Relaxed surfaces of SiBe5Hf3 (P-6m2)

Miller indices refer to the conventional cell with roughly a = 3.8 Å, c = 9.9 Å. A slab's termination, or an adsorbate's site, needn't be the most stable one. Unless it was free, the lattice is the bulk crystal's, which may come from another functional.

A (0001) slab with Hf beyond the crystal's formula (Be5Hf4Si), relaxed in r2SCAN:
10
Lattice="3.7872 0 0 -1.8936 3.2798 0 0 0 24.6496" pbc="T T F"
Hf 0 0 7.548
Be 0 2.187 8.925
Be 1.894 1.093 8.953
Hf 0 0 10.61
Be 1.894 1.093 12.325
Si 0 2.187 12.325
Hf 0 0 14.039
Be 1.894 1.093 15.697
Be 0 2.187 15.725
Hf 0 0 17.102

A (0001) slab with Be4Hf3 beyond the crystal's formula (Be9Hf6Si), relaxed in r2SCAN:
16
Lattice="3.7872 0 0 -1.8936 3.2798 0 0 0 30.8973" pbc="T T F"
Hf 0 0 7.525
Be 1.894 1.093 8.988
Be 0 2.187 9.018
Hf 0 0 10.624
Be 0 2.187 12.131
Be 1.894 1.093 12.175
Hf 0 0 13.761
Be 1.894 1.093 15.449
Si 0 2.187 15.449
Hf 0 0 17.136
Be 1.894 1.093 18.722
Be 0 2.187 18.766
Hf 0 0 20.274
Be 1.894 1.093 21.909
Be 0 2.187 21.88
Hf 0 0 23.372

A (0001) slab with BeHf2Si beyond the crystal's formula (Be6Hf5Si2), relaxed in r2SCAN:
13
Lattice="3.7872 0 0 -1.8936 3.2798 0 0 0 28.0516" pbc="T T F"
Hf 0 0 7.637
Be 1.894 1.093 9.193
Si 0 2.187 9.211
Hf 0 0 10.902
Be 1.894 1.093 12.502
Be 0 2.187 12.545
Hf 0 0 14.026
Be 1.894 1.093 15.55
Be 0 2.187 15.507
Hf 0 0 17.15
Si 0 2.187 18.841
Be 1.894 1.093 18.858
Hf 0 0 20.414
